Relaxed crystal structures

MnRu3As8 (P2/m), relaxed in r2SCAN:
{"group": "P2/m", "cell": {"a": 5.409, "b": 6.079, "c": 6.228, "beta": 89.8}, "sites": [["Mn", "1a", 0, 0, 0], ["Ru", "1b", 0, 0.5, 0], ["Ru", "2l", 0.5, 0.2484, 0.5], ["As", "2m", 0.175, 0, 0.3743], ["As", "2n", 0.1707, 0.5, 0.3643], ["As", "4o", 0.3274, 0.2484, 0.8682]]}

CoRu3As8 (P2/m), relaxed in r2SCAN:
{"group": "P2/m", "cell": {"a": 5.364, "b": 6.031, "c": 6.151, "beta": 89.95}, "sites": [["Co", "1a", 0, 0, 0], ["Ru", "1b", 0, 0.5, 0], ["Ru", "2l", 0.5, 0.2453, 0.5], ["As", "2m", 0.1694, 0, 0.3636], ["As", "2n", 0.1715, 0.5, 0.3648], ["As", "4o", 0.3229, 0.2415, 0.8693]]}

FeCoRu2As8 (P2/m), relaxed in r2SCAN:
{"group": "P2/m", "cell": {"a": 5.314, "b": 5.985, "c": 6.073, "beta": 89.98}, "sites": [["Co", "1a", 0, 0, 0], ["Fe", "1b", 0, 0.5, 0], ["Ru", "2l", 0.5, 0.2491, 0.5], ["As", "2m", 0.1694, 0, 0.3609], ["As", "2n", 0.1673, 0.5, 0.3582], ["As", "4o", 0.3163, 0.2511, 0.8715]]}

CoRuAs4 (P2/m), relaxed in r2SCAN:
{"group": "P2/m", "cell": {"a": 5.27, "b": 3.033, "c": 6.041, "beta": 89.92}, "sites": [["Co", "1a", 0, 0, 0], ["Ru", "1h", 0.5, 0.5, 0.5], ["As", "2m", 0.1692, 0, 0.359], ["As", "2n", 0.3132, 0.5, 0.8729]]}

VRuAs (P-62m), relaxed in r2SCAN:
{"group": "P-62m", "cell": {"a": 6.341, "c": 3.779}, "sites": [["V", "3f", 0.4113, 0, 0], ["Ru", "3g", 0.7491, 0, 0.5], ["As", "1a", 0, 0, 0], ["As", "2d", "1/3", "2/3", 0.5]]}

V2RuRhAs2 (P-4m2), relaxed in r2SCAN:
{"group": "P-4m2", "cell": {"a": 4.072, "c": 5.769}, "sites": [["Ru", "1a", 0, 0, 0], ["Rh", "1c", 0.5, 0.5, 0.5], ["V", "2g", 0, 0.5, 0.2471], ["As", "2g", 0, 0.5, 0.7504]]}

VRuAs (P-62m), relaxed in PBEsol:
{"group": "P-62m", "cell": {"a": 6.256, "c": 3.755}, "sites": [["V", "3f", 0.4139, 0, 0], ["Ru", "3g", 0.7476, 0, 0.5], ["As", "1a", 0, 0, 0], ["As", "2d", "1/3", "2/3", 0.5]]}

V2CoRuAs2 (P21/m), relaxed in r2SCAN:
{"group": "P2_1/m", "cell": {"a": 6.125, "b": 3.851, "c": 7.009, "beta": 90.61}, "sites": [["V", "2e", 0.0285, 0.25, 0.6807], ["V", "2e", 0.5157, 0.25, 0.8229], ["Co", "2e", 0.1395, 0.25, 0.0555], ["Ru", "2e", 0.6548, 0.25, 0.4418], ["As", "2e", 0.7675, 0.25, 0.1133], ["As", "2e", 0.2606, 0.25, 0.3636]]}

V2FeRuAs2 (P21/m), relaxed in r2SCAN:
{"group": "P2_1/m", "cell": {"a": 6.131, "b": 3.855, "c": 7.163, "beta": 92.5}, "sites": [["V", "2e", 0.0405, 0.25, 0.6734], ["V", "2e", 0.5263, 0.25, 0.8138], ["Fe", "2e", 0.1222, 0.25, 0.0434], ["Ru", "2e", 0.6491, 0.25, 0.4443], ["As", "2e", 0.7444, 0.25, 0.122], ["As", "2e", 0.251, 0.25, 0.3615]]}

V2FeRuAs2 (P21/m), no spin, relaxed in r2SCAN:
{"group": "P2_1/m", "cell": {"a": 6.116, "b": 3.737, "c": 7.006, "beta": 89.78}, "sites": [["V", "2e", 0.0308, 0.25, 0.6841], ["V", "2e", 0.5196, 0.25, 0.8219], ["Fe", "2e", 0.1375, 0.25, 0.0571], ["Ru", "2e", 0.6484, 0.25, 0.4361], ["As", "2e", 0.7644, 0.25, 0.1087], ["As", "2e", 0.252, 0.25, 0.3644]]}

VRuAs (Pnma), relaxed in r2SCAN:
{"group": "Pnma", "cell": {"a": 6.185, "b": 3.963, "c": 7.15}, "sites": [["V", "4c", 0.0243, 0.25, 0.6773], ["Ru", "4c", 0.1557, 0.25, 0.0543], ["As", "4c", 0.7665, 0.25, 0.1257]]}

VRuAs (Pnma), relaxed in PBEsol:
{"group": "Pnma", "cell": {"a": 6.038, "b": 3.906, "c": 7.137}, "sites": [["V", "4c", 0.0258, 0.25, 0.6881], ["Ru", "4c", 0.1467, 0.25, 0.0602], ["As", "4c", 0.7484, 0.25, 0.1176]]}

V2CoRuGeAs (P21/m), relaxed in r2SCAN:
{"group": "P2_1/m", "cell": {"a": 6.005, "b": 3.878, "c": 7.067, "beta": 90.27}, "sites": [["V", "2e", 0.0282, 0.25, 0.6915], ["V", "2e", 0.5197, 0.25, 0.8147], ["Co", "2e", 0.1402, 0.25, 0.0503], ["Ru", "2e", 0.6573, 0.25, 0.4398], ["As", "2e", 0.7629, 0.25, 0.1114], ["Ge", "2e", 0.2531, 0.25, 0.3673]]}

TiVCoRuAs2 (P21/m), relaxed in r2SCAN:
{"group": "P2_1/m", "cell": {"a": 6.155, "b": 3.81, "c": 7.128, "beta": 89.87}, "sites": [["Ti", "2e", 0.0376, 0.25, 0.6813], ["V", "2e", 0.5184, 0.25, 0.8219], ["Co", "2e", 0.1401, 0.25, 0.054], ["Ru", "2e", 0.656, 0.25, 0.4378], ["As", "2e", 0.7633, 0.25, 0.1093], ["As", "2e", 0.2612, 0.25, 0.3587]]}
